Relaxed structures from a DFT study of Si substituting for Cu at the metastable form of the coincidence interface of Al-terminated θ-CuAl2(001) with Ta-terminated WC-type TaN(0001)

They can include metastable forms and reference structures, such as a clean host or a free molecule. Learned potentials proposed many of the starting structures, and made any amorphous part.

A periodic cell (Al62Cu30N45SiTa60), relaxed in r2SCAN with the first 48 atoms held:
198
Lattice="6.0007 6.0007 0 -12.0015 6.0007 0 -0.606 -0.1212 23.9864" pbc="T T T"
Cu -1.66 2.664 0.039
Cu 0.031 4.351 0.043
Al -8.391 5.079 0.221
Al -3.814 6.517 0.208
Al -0.982 6.486 0.233
Al 1.763 6.913 0.218
Al -7.09 9.76 0.18
Al -3.794 3.675 0.252
Al -6.525 7.131 0.318
Al -4.448 9.22 0.32
Al 0.665 2.027 0.424
Al 2.387 4.179 0.419
Al 4.504 6.298 0.414
Al -0.2 8.895 1.339
N -9.244 5.205 20.308
N -4.458 6.418 20.344
N -7.236 7.208 20.335
N -5.248 9.198 20.336
N -0.849 2.811 20.407
N -3.647 3.6 20.357
N -6.449 4.395 20.377
N 1.171 4.793 20.398
N -1.64 5.608 20.356
N -12.043 5.995 20.354
N 3.167 6.791 20.399
N 0.359 7.603 20.383
N -10.034 8.004 20.353
N -2.434 8.411 20.378
N -8.046 10.007 20.364
Ta -4.007 1.992 21.831
Ta -2.058 4.021 21.84
Ta -4.83 4.807 21.794
Ta -7.667 5.622 21.779
Ta -0.032 5.969 21.827
Ta -10.415 6.375 21.762
Ta -2.847 6.792 21.793
Ta -8.406 8.381 21.798
Ta -3.663 9.628 21.781
Ta -6.42 10.367 21.802
Ta -1.217 1.165 21.878
Ta 0.796 3.179 21.876
Ta 2.786 5.175 21.927
Ta -5.641 7.603 21.858
Ta -0.816 8.777 21.917
Cu -6.507 4.689 23.848
Cu -2.725 8.471 23.845
Cu -11.469 5.581 23.948
Cu -9.609 7.434 23.943
Cu -5.786 10.906 1.927
Cu -2.832 2.01 1.959
Cu -5.297 5.331 2.045
Cu 0.647 5.535 1.977
Cu -8.25 8.47 1.951
Cu -2.608 8.045 2.058
Al -1.325 3.996 2.456
Al -9.688 6.353 2.528
Al -0.561 1.2 3.009
Al 1.474 3.243 3.014
Al -7.711 4.408 3.2
Al -6.498 7.255 3.244
Al -4.547 9.191 3.233
Al -3.23 5.979 3.316
Al -7.667 10.351 3.315
Al -4.546 3.221 3.357
Al 2.503 6.189 3.397
Al -0.509 7.293 3.385
Cu -2.48 2.301 4.325
Cu 0.402 5.192 4.328
Cu -8.606 8.151 4.304
Cu -5.491 11.274 4.271
Cu -5.552 5.258 4.389
Cu -2.555 8.265 4.436
Al -0.43 3.165 5.521
Al 4.441 6.224 5.534
Al -10.595 7.238 5.505
Al -4.593 7.303 5.506
Al -6.582 9.184 5.46
Al -6.548 3.233 5.573
Al 2.445 4.237 5.571
Al -3.444 4.329 5.608
Al -7.634 6.157 5.601
Al 1.397 7.329 5.626
Al -3.503 10.303 5.58
Al -1.635 6.27 5.661
Cu -2.473 2.268 6.717
Cu -5.487 5.274 6.742
Cu 0.435 5.254 6.725
Cu -8.626 8.205 6.739
Cu -5.581 11.249 6.697
Cu -2.612 8.344 6.946
Al -5.019 8.979 7.599
Al -1.627 4.479 7.849
Al -7.712 10.314 7.818
Al -4.57 3.215 7.881
Al -0.515 7.411 7.871
Al -0.258 1.24 8.033
Al -7.314 4.237 8.021
Al -9.494 6.141 8.02
Al 2.392 6.2 8.027
Al -3.553 6.411 8.076
Al -6.707 7.05 8.059
Al 1.405 3.358 8.174
Si -2.444 2.296 8.969
Cu -5.317 5.163 9.141
Cu 0.194 5.523 9.124
Cu -3.345 9.698 9.092
Cu -5.583 10.921 9.076
Cu -8.525 8.313 9.17
Al -7.828 10.159 10.725
Al -0.848 2.782 10.839
Al -3.761 3.601 10.778
Al -1.645 5.535 10.797
Al -7.147 7.076 10.782
Al 0.356 7.498 10.778
Al -10.261 7.881 10.798
Al -5.181 9.194 10.828
Al -6.684 4.332 10.851
Al 1.377 4.604 10.879
Al -9.405 5.312 10.873
Al -4.396 6.475 10.854
Al 3.192 6.76 10.881
Al -2.402 8.304 10.865
Cu -0.138 0.163 11.007
Ta -1.25 1.2 13.147
Ta -4.05 1.977 13.078
Ta 0.761 3.186 13.126
Ta -2.049 3.979 13.075
Ta -4.85 4.787 13.122
Ta 2.778 5.184 13.12
Ta -7.646 5.598 13.091
Ta -0.032 5.968 13.135
Ta -10.433 6.397 13.147
Ta -2.832 6.773 13.121
Ta -5.635 7.596 13.085
Ta -8.436 8.406 13.081
Ta -0.832 8.777 13.11
Ta -3.622 9.588 13.144
Ta -6.418 10.39 13.123
N -0.852 2.806 14.592
N -3.656 3.595 14.569
N -6.452 4.394 14.574
N 1.164 4.792 14.592
N -9.244 5.201 14.586
N -1.644 5.591 14.579
N -12.051 6.003 14.588
N -4.447 6.4 14.576
N 3.147 6.796 14.591
N -7.248 7.211 14.558
N 0.354 7.587 14.579
N -10.039 8.01 14.581
N -2.436 8.388 14.582
N -5.238 9.202 14.579
N -8.039 9.998 14.575
Ta -1.244 1.198 16.032
Ta -4.043 1.992 16.02
Ta 0.759 3.198 16.03
Ta -2.044 3.993 16.019
Ta -4.841 4.792 16.013
Ta 2.76 5.196 16.031
Ta -7.639 5.596 16.007
Ta -0.04 5.992 16.025
Ta -10.441 6.4 16.019
Ta -2.839 6.791 16.019
Ta -5.639 7.596 16.007
Ta -8.438 8.399 16.008
Ta -0.838 8.791 16.02
Ta -3.636 9.594 16.015
Ta -6.439 10.398 16.016
N -0.844 2.801 17.487
N -3.643 3.595 17.473
N -6.442 4.394 17.467
N 1.159 4.799 17.489
N -9.24 5.2 17.457
N -1.641 5.597 17.476
N -12.048 6.003 17.471
N -4.444 6.399 17.464
N 3.157 6.799 17.488
N -7.241 7.201 17.456
N 0.358 7.598 17.48
N -10.044 8.007 17.468
N -2.437 8.397 17.471
N -5.242 9.198 17.461
N -8.045 10.004 17.471
Ta -1.24 1.2 18.947
Ta -4.04 1.994 18.936
Ta 0.759 3.199 18.946
Ta -2.039 3.997 18.931
Ta -4.841 4.795 18.918
Ta 2.761 5.198 18.949
Ta -7.637 5.596 18.903
Ta -0.036 5.998 18.937
Ta -10.442 6.401 18.904
Ta -2.837 6.798 18.919
Ta -5.639 7.598 18.911
Ta -8.439 8.401 18.913
Ta -0.837 8.796 18.941
Ta -3.636 9.597 18.906
Ta -6.441 10.399 18.915

A periodic cell (Al62Cu30N45SiTa60), relaxed in r2SCAN with the first 48 atoms held:
198
Lattice="6.0007 6.0007 0 -12.0015 6.0007 0 -0.606 -0.1212 23.9864" pbc="T T T"
Cu -1.66 2.664 0.039
Cu 0.031 4.351 0.043
Al -8.391 5.079 0.221
Al -3.814 6.517 0.208
Al -0.982 6.486 0.233
Al 1.763 6.913 0.218
Al -7.09 9.76 0.18
Al -3.794 3.675 0.252
Al -6.525 7.131 0.318
Al -4.448 9.22 0.32
Al 0.665 2.027 0.424
Al 2.387 4.179 0.419
Al 4.504 6.298 0.414
Al -0.2 8.895 1.339
N -9.244 5.205 20.308
N -4.458 6.418 20.344
N -7.236 7.208 20.335
N -5.248 9.198 20.336
N -0.849 2.811 20.407
N -3.647 3.6 20.357
N -6.449 4.395 20.377
N 1.171 4.793 20.398
N -1.64 5.608 20.356
N -12.043 5.995 20.354
N 3.167 6.791 20.399
N 0.359 7.603 20.383
N -10.034 8.004 20.353
N -2.434 8.411 20.378
N -8.046 10.007 20.364
Ta -4.007 1.992 21.831
Ta -2.058 4.021 21.84
Ta -4.83 4.807 21.794
Ta -7.667 5.622 21.779
Ta -0.032 5.969 21.827
Ta -10.415 6.375 21.762
Ta -2.847 6.792 21.793
Ta -8.406 8.381 21.798
Ta -3.663 9.628 21.781
Ta -6.42 10.367 21.802
Ta -1.217 1.165 21.878
Ta 0.796 3.179 21.876
Ta 2.786 5.175 21.927
Ta -5.641 7.603 21.858
Ta -0.816 8.777 21.917
Cu -6.507 4.689 23.848
Cu -2.725 8.471 23.845
Cu -11.469 5.581 23.948
Cu -9.609 7.434 23.943
Cu -8.226 8.462 1.947
Cu -5.767 10.895 1.935
Cu -2.82 1.991 1.955
Cu -5.267 5.33 2.035
Cu 0.654 5.521 1.978
Cu -2.569 8.022 2.068
Al -1.294 3.969 2.452
Al -9.663 6.337 2.525
Al -0.535 1.172 2.987
Al 1.495 3.221 3.031
Al -7.683 4.395 3.211
Al -6.449 7.25 3.237
Al -4.5 9.188 3.245
Al -4.517 3.219 3.335
Al -3.194 5.964 3.328
Al -7.63 10.321 3.338
Al 2.522 6.158 3.382
Al -0.471 7.279 3.403
Cu -2.449 2.272 4.301
Cu 0.447 5.184 4.349
Cu -8.568 8.099 4.282
Cu -5.458 11.265 4.29
Cu -5.51 5.253 4.38
Cu -2.51 8.232 4.457
Al -0.409 3.158 5.481
Al 4.473 6.18 5.537
Al -10.571 7.238 5.534
Al -4.52 7.256 5.538
Al -6.503 9.132 5.458
Al -6.499 3.237 5.554
Al 2.503 4.198 5.557
Al -3.413 4.287 5.591
Al -7.574 6.106 5.604
Al 1.419 7.307 5.624
Al -3.471 10.27 5.602
Al -1.587 6.215 5.708
Cu -2.422 2.221 6.668
Cu -8.543 8.14 6.699
Cu -5.539 11.218 6.717
Cu -5.418 5.237 6.752
Cu 0.495 5.199 6.781
Cu -2.562 8.306 6.974
Al -4.958 8.927 7.624
Al -7.644 10.206 7.806
Al 1.424 3.057 7.919
Al -4.447 3.192 7.903
Al -1.645 4.261 7.921
Al 2.596 6.211 7.911
Al -0.437 7.482 7.865
Al -7.264 4.228 8.001
Al -9.484 6.126 8.014
Al -3.446 6.312 8.089
Al -6.667 7.024 8.076
Al -0.439 1.101 8.188
Cu -2.477 2.223 9.013
Si 0.256 5.444 9.055
Cu -3.29 9.712 9.094
Cu -5.551 10.869 9.096
Cu -5.278 5.128 9.155
Cu -8.535 8.278 9.153
Al -3.691 3.563 10.735
Al -7.827 10.118 10.709
Al -0.903 2.771 10.818
Al -6.718 4.341 10.837
Al -1.656 5.565 10.832
Al -7.156 7.085 10.786
Al 0.32 7.542 10.821
Al -10.278 7.88 10.78
Al -5.154 9.168 10.826
Al 1.387 4.583 10.916
Al -9.414 5.318 10.872
Al -4.396 6.473 10.852
Al 3.187 6.755 10.853
Al -2.41 8.299 10.876
Cu -0.175 0.179 10.975
Ta -4.057 1.982 13.09
Ta 0.749 3.188 13.112
Ta -2.053 3.99 13.086
Ta -4.85 4.783 13.103
Ta 2.775 5.192 13.112
Ta -7.652 5.603 13.089
Ta -0.04 5.977 13.128
Ta -10.444 6.403 13.138
Ta -2.841 6.777 13.136
Ta -5.643 7.597 13.085
Ta -8.446 8.407 13.079
Ta -0.839 8.787 13.122
Ta -3.627 9.591 13.145
Ta -6.424 10.394 13.112
Ta -1.251 1.197 13.161
N -0.857 2.808 14.592
N -3.658 3.597 14.571
N -6.452 4.4 14.572
N 1.159 4.794 14.588
N -9.25 5.206 14.582
N -1.648 5.598 14.583
N -12.054 6.003 14.586
N -4.454 6.398 14.574
N 3.144 6.798 14.592
N -7.254 7.214 14.557
N 0.348 7.593 14.583
N -10.048 8.014 14.576
N -2.442 8.393 14.589
N -5.244 9.205 14.575
N -8.044 10.002 14.569
Ta -1.247 1.199 16.032
Ta -4.046 1.994 16.021
Ta 0.755 3.201 16.028
Ta -2.046 3.996 16.021
Ta -4.845 4.794 16.011
Ta 2.756 5.198 16.028
Ta -7.643 5.6 16.006
Ta -0.042 5.994 16.026
Ta -10.445 6.402 16.016
Ta -2.843 6.794 16.022
Ta -5.644 7.598 16.006
Ta -8.443 8.401 16.005
Ta -0.841 8.795 16.024
Ta -3.641 9.597 16.015
Ta -6.444 10.4 16.013
N -0.846 2.802 17.486
N -3.646 3.597 17.473
N -6.444 4.397 17.467
N 1.156 4.801 17.487
N -9.243 5.202 17.456
N -1.643 5.598 17.477
N -12.05 6.004 17.47
N -4.447 6.4 17.464
N 3.154 6.8 17.488
N -7.244 7.203 17.455
N 0.356 7.6 17.481
N -10.047 8.009 17.466
N -2.44 8.4 17.472
N -5.246 9.2 17.459
N -8.048 10.005 17.469
Ta -1.242 1.2 18.947
Ta -4.041 1.995 18.937
Ta 0.758 3.2 18.945
Ta -2.04 3.998 18.932
Ta -4.842 4.796 18.918
Ta 2.76 5.199 18.948
Ta -7.638 5.597 18.903
Ta -0.037 5.999 18.937
Ta -10.443 6.402 18.903
Ta -2.839 6.8 18.92
Ta -5.641 7.599 18.911
Ta -8.441 8.402 18.912
Ta -0.838 8.798 18.942
Ta -3.638 9.598 18.906
Ta -6.443 10.4 18.914

A slab (Al62Cu30N45SiTa60), relaxed in r2SCAN with the first 48 atoms held:
198
Lattice="6.0007 6.0007 0 -12.0015 6.0007 0 0 0 35.87" pbc="T T F"
N 1.967 2.003 13.746
N -9.244 5.205 13.701
N -1.64 5.608 13.749
N 5.959 5.995 13.748
N -4.458 6.418 13.737
N -7.236 7.208 13.728
N -5.248 9.198 13.729
N -0.849 2.811 13.8
N -3.647 3.6 13.75
N 3.955 4.006 13.758
N -6.449 4.395 13.77
N 1.171 4.793 13.791
N 3.167 6.791 13.792
N 0.359 7.603 13.777
N -2.434 8.411 13.771
Ta -2.058 4.021 15.233
Ta -4.83 4.807 15.187
Ta -7.667 5.622 15.172
Ta -0.032 5.969 15.22
Ta -10.415 6.375 15.155
Ta -2.847 6.792 15.186
Ta 1.994 7.993 15.224
Ta -8.406 8.381 15.191
Ta -3.663 9.628 15.174
Ta -6.42 10.367 15.196
Ta -1.217 1.165 15.271
Ta 0.796 3.179 15.269
Ta 2.786 5.175 15.32
Ta -5.641 7.603 15.251
Ta -0.816 8.777 15.311
Cu -6.507 4.689 17.241
Cu -2.725 8.471 17.238
Cu -9.609 7.434 17.337
Cu -5.468 11.582 17.341
Cu -2.266 2.542 17.418
Cu -0.575 4.23 17.422
Al -4.4 3.554 17.631
Al -8.997 4.958 17.6
Al -4.42 6.395 17.588
Al -1.588 6.365 17.612
Al 1.157 6.792 17.597
Al -7.696 9.639 17.56
Al -7.13 7.01 17.697
Al -5.054 9.099 17.7
Al 0.059 1.906 17.804
Al 1.781 4.058 17.799
Al 3.898 6.176 17.794
Al -0.806 8.773 18.719
Si -0.102 0.064 4.549
Ta -1.274 1.235 6.498
Ta 0.763 3.193 6.498
Ta -2.051 4.018 6.52
Ta -4.843 4.803 6.511
Ta 2.769 5.199 6.5
Ta -7.629 5.603 6.511
Ta -0.029 5.992 6.514
Ta -10.422 6.405 6.482
Ta -2.841 6.811 6.503
Ta -5.642 7.591 6.511
Ta 1.944 8.014 6.521
Ta -8.428 8.389 6.516
Ta -0.849 8.803 6.505
Ta -3.649 9.611 6.494
Ta -6.445 10.383 6.483
N 1.959 2.014 7.986
N -0.845 2.818 7.996
N -3.646 3.606 7.991
N 3.949 4.003 7.987
N -6.441 4.401 7.983
N 1.162 4.8 7.972
N -9.235 5.198 7.981
N -1.641 5.606 7.987
N 5.953 6.008 7.955
N -4.441 6.402 7.983
N 3.143 6.807 7.997
N -7.241 7.202 7.985
N 0.356 7.604 7.988
N -2.444 8.406 7.975
N -5.237 9.196 7.982
Ta -1.241 1.202 9.41
Ta 0.761 3.201 9.411
Ta -2.036 3.999 9.418
Ta -4.836 4.797 9.41
Ta 2.761 5.2 9.413
Ta -7.637 5.596 9.403
Ta -0.036 5.998 9.415
Ta -10.441 6.401 9.392
Ta -2.835 6.798 9.406
Ta -5.636 7.598 9.404
Ta 1.962 7.998 9.419
Ta -8.44 8.402 9.408
Ta -0.836 8.796 9.41
Ta -3.637 9.598 9.396
Ta -6.44 10.402 9.394
N -9.242 5.202 10.848
N 1.956 2.006 10.859
N -0.841 2.802 10.878
N -3.64 3.599 10.874
N 3.957 4.007 10.863
N -6.44 4.396 10.864
N 1.161 4.801 10.879
N -1.638 5.603 10.871
N 5.955 6.005 10.855
N -4.44 6.402 10.861
N 3.16 6.801 10.88
N -7.24 7.202 10.857
N 0.359 7.601 10.876
N -2.437 8.402 10.863
N -5.242 9.203 10.853
Ta -1.239 1.201 12.335
Ta 0.761 3.2 12.335
Ta -2.037 3.998 12.326
Ta -4.84 4.797 12.313
Ta 2.763 5.2 12.338
Ta -7.637 5.597 12.297
Ta -0.034 5.999 12.329
Ta -10.442 6.402 12.291
Ta -2.836 6.801 12.311
Ta -5.639 7.6 12.305
Ta 1.962 7.996 12.331
Ta -8.439 8.402 12.305
Ta -0.837 8.798 12.334
Ta -3.637 9.598 12.295
Ta -6.441 10.401 12.303
Cu -3.442 1.896 19.331
Cu 0.05 5.397 19.342
Cu -8.826 8.339 19.337
Cu -6.379 10.782 19.327
Cu -5.913 5.19 19.434
Cu -3.214 7.878 19.438
Al -1.899 3.857 19.831
Al -10.272 6.233 19.875
Al -1.132 1.064 20.378
Al 0.893 3.106 20.393
Al -8.302 4.278 20.583
Al -7.069 7.121 20.636
Al -5.141 9.059 20.634
Al -5.161 3.086 20.737
Al -3.853 5.818 20.72
Al 1.93 6.029 20.723
Al -1.116 7.131 20.741
Al 3.783 4.189 20.751
Cu -3.072 2.156 21.666
Cu -0.182 5.065 21.694
Cu -9.166 8.028 21.685
Cu -6.064 11.139 21.69
Cu -6.138 5.119 21.795
Cu -3.149 8.116 21.8
Al -1.055 3.037 22.847
Al 0.834 1.135 22.88
Al 1.881 4.126 22.909
Al 3.871 6.084 22.914
Al -4.085 4.178 23.026
Al -8.19 6.048 22.994
Al -2.201 6.073 23.032
Al -5.176 7.139 22.983
Al 0.811 7.171 22.953
Al -7.078 9.065 22.982
Al -1.105 9.09 22.962
Al -4.089 10.174 22.99
Cu -3.104 2.118 24.061
Cu -0.152 5.108 24.1
Cu -9.165 8.113 24.106
Cu -6.126 5.124 24.219
Cu -3.15 8.122 24.199
Cu -6.118 11.135 24.153
Al -2.206 4.181 25.244
Al 1.908 6.077 25.235
Al -1.071 1.184 25.261
Al -5.176 3.065 25.32
Al 0.784 3.062 25.251
Al -8.157 4.156 25.28
Al 3.807 4.174 25.281
Al -10.079 6.065 25.344
Al -7.148 7.152 25.303
Al -1.083 7.204 25.335
Al -5.221 9.088 25.308
Al -4.099 6.088 25.393
Cu -3.125 2.13 26.518
Cu -0.193 5.144 26.549
Cu -9.15 8.146 26.588
Cu -3.224 8.177 26.608
Cu -6.178 5.132 26.73
Cu -6.13 11.093 26.675
Al 0.69 1.296 27.487
Al -3.97 4.144 27.534
Al 1.778 4.213 27.525
Al 3.747 6.133 27.505
Al 0.873 7.136 27.54
Al -1.138 3.128 27.569
Al -9.011 4.834 27.728
Al -2.094 6.153 27.705
Al -0.953 8.946 27.682
Al -7.685 9.574 27.938
Al -7.428 6.92 28.004
Al -4.716 6.656 28.085
Al -5.124 9.287 28.122
Al -2.978 8.368 29.291

A slab (Al62Cu30N45SiTa60), relaxed in r2SCAN with the first 48 atoms held:
198
Lattice="6.0007 6.0007 0 -12.0015 6.0007 0 0 0 35.87" pbc="T T F"
N 1.967 2.003 13.746
N -9.244 5.205 13.701
N -1.64 5.608 13.749
N 5.959 5.995 13.748
N -4.458 6.418 13.737
N -7.236 7.208 13.728
N -5.248 9.198 13.729
N -0.849 2.811 13.8
N -3.647 3.6 13.75
N 3.955 4.006 13.758
N -6.449 4.395 13.77
N 1.171 4.793 13.791
N 3.167 6.791 13.792
N 0.359 7.603 13.777
N -2.434 8.411 13.771
Ta -2.058 4.021 15.233
Ta -4.83 4.807 15.187
Ta -7.667 5.622 15.172
Ta -0.032 5.969 15.22
Ta -10.415 6.375 15.155
Ta -2.847 6.792 15.186
Ta 1.994 7.993 15.224
Ta -8.406 8.381 15.191
Ta -3.663 9.628 15.174
Ta -6.42 10.367 15.196
Ta -1.217 1.165 15.271
Ta 0.796 3.179 15.269
Ta 2.786 5.175 15.32
Ta -5.641 7.603 15.251
Ta -0.816 8.777 15.311
Cu -6.507 4.689 17.241
Cu -2.725 8.471 17.238
Cu -9.609 7.434 17.337
Cu -5.468 11.582 17.341
Cu -2.266 2.542 17.418
Cu -0.575 4.23 17.422
Al -4.4 3.554 17.631
Al -8.997 4.958 17.6
Al -4.42 6.395 17.588
Al -1.588 6.365 17.612
Al 1.157 6.792 17.597
Al -7.696 9.639 17.56
Al -7.13 7.01 17.697
Al -5.054 9.099 17.7
Al 0.059 1.906 17.804
Al 1.781 4.058 17.799
Al 3.898 6.176 17.794
Al -0.806 8.773 18.719
Ta -1.244 1.205 6.514
Ta 0.756 3.206 6.513
Ta -2.041 4.003 6.514
Ta -4.841 4.802 6.507
Ta 2.757 5.206 6.514
Ta -7.642 5.603 6.5
Ta -0.041 6.003 6.515
Ta -10.445 6.406 6.503
Ta -2.84 6.802 6.507
Ta -5.642 7.604 6.5
Ta 1.959 8.003 6.515
Ta -8.445 8.406 6.504
Ta -0.84 8.802 6.508
Ta -3.642 9.604 6.5
Ta -6.445 10.406 6.504
N 1.955 2.007 7.98
N -0.843 2.805 7.989
N -3.642 3.603 7.987
N 3.955 4.007 7.981
N -6.442 4.402 7.979
N 1.157 4.805 7.99
N -9.245 5.205 7.973
N -1.641 5.603 7.987
N 5.955 6.007 7.98
N -4.442 6.403 7.978
N 3.157 6.805 7.99
N -7.245 7.206 7.973
N 0.359 7.604 7.988
N -2.441 8.404 7.979
N -5.245 9.206 7.973
Ta -1.239 1.199 9.416
Ta 0.762 3.2 9.415
Ta -2.037 3.998 9.415
Ta -4.837 4.797 9.405
Ta 2.762 5.2 9.417
Ta -7.637 5.598 9.396
Ta -0.036 5.998 9.416
Ta -10.44 6.4 9.399
Ta -2.836 6.798 9.405
Ta -5.637 7.599 9.397
Ta 1.964 7.998 9.416
Ta -8.439 8.401 9.401
Ta -0.836 8.798 9.409
Ta -3.637 9.599 9.396
Ta -6.439 10.401 9.402
N -9.241 5.202 10.846
N 1.957 2.007 10.859
N -0.841 2.802 10.879
N -3.64 3.599 10.87
N 3.957 4.005 10.863
N -6.441 4.398 10.861
N 1.161 4.802 10.88
N -1.638 5.602 10.87
N 5.956 6.005 10.86
N -4.441 6.402 10.858
N 3.16 6.801 10.881
N -7.241 7.203 10.851
N 0.36 7.602 10.876
N -2.436 8.402 10.861
N -5.242 9.202 10.851
Ta -1.239 1.201 12.337
Ta 0.761 3.2 12.336
Ta -2.037 3.999 12.325
Ta -4.84 4.798 12.311
Ta 2.763 5.2 12.34
Ta -7.637 5.597 12.295
Ta -0.035 6 12.329
Ta -10.441 6.402 12.293
Ta -2.837 6.801 12.31
Ta -5.639 7.6 12.303
Ta 1.962 7.997 12.33
Ta -8.439 8.402 12.305
Ta -0.837 8.799 12.333
Ta -3.636 9.598 12.295
Ta -6.441 10.401 12.306
Cu -3.441 1.908 19.333
Cu 0.018 5.407 19.347
Cu -8.81 8.325 19.325
Cu -6.383 10.778 19.311
Cu -5.936 5.178 19.448
Cu -3.209 7.899 19.45
Al -1.927 3.872 19.866
Al -10.259 6.217 19.911
Al -1.143 1.065 20.355
Al 0.889 3.118 20.37
Al -8.299 4.264 20.617
Al -5.149 9.047 20.628
Al -5.159 3.086 20.744
Al 3.754 4.204 20.712
Al -3.894 5.855 20.728
Al 1.907 6.037 20.711
Al -7.058 7.11 20.654
Al -1.119 7.148 20.763
Cu -3.075 2.138 21.677
Cu -0.19 5.062 21.702
Cu -9.181 8.027 21.653
Cu -6.068 11.152 21.65
Cu -6.142 5.096 21.833
Cu -3.156 8.102 21.827
Al 0.822 1.157 22.855
Al -1.073 3.049 22.865
Al 1.861 4.103 22.902
Al 3.85 6.065 22.891
Al -7.069 9.034 22.883
Al -4.067 10.195 22.937
Al -4.06 4.168 23.003
Al -8.184 6.04 22.995
Al -2.204 6.047 23.031
Al -5.181 7.098 23.004
Al 0.797 7.149 22.96
Al -1.139 9.089 23.022
Cu -3.096 2.069 24.088
Cu -0.151 5.1 24.138
Cu -9.159 8.095 24.069
Cu -6.131 11.144 24.07
Cu -3.169 8.097 24.235
Cu -6.16 5.095 24.299
Al 3.822 4.117 25.146
Al -5.123 2.996 25.175
Al -2.145 4.124 25.226
Al 1.893 6.023 25.23
Al -5.243 9.123 25.163
Al -1.043 1.171 25.284
Al 0.814 3.072 25.32
Al -10.089 6.087 25.259
Al -7.119 7.18 25.276
Al -1.123 7.152 25.318
Al -4.103 5.996 25.424
Al -2.245 10.12 25.45
Cu -3.127 1.947 26.598
Cu -3.463 8.111 26.637
Cu -9.091 8.157 26.577
Cu -6.201 11.097 26.557
Cu -0.084 5.216 26.709
Cu -6.105 4.709 26.806
Al -3.706 4.125 27.464
Al 0.368 7.879 27.506
Al -1.131 3.105 27.558
Al -8.071 6.075 27.584
Al -6.11 8.543 27.617
Al -10.981 6.983 27.702
Al -4.12 10.386 27.705
Al -2.148 6.334 27.786
Al 3.904 4.118 27.873
Si 4.481 6.612 27.882
Al 1.372 3.556 28.021
Al 2.032 6.042 28.04
Al -1.712 9.291 28.131
Al -4.883 6.314 28.187
Al -3.789 8.306 29.358
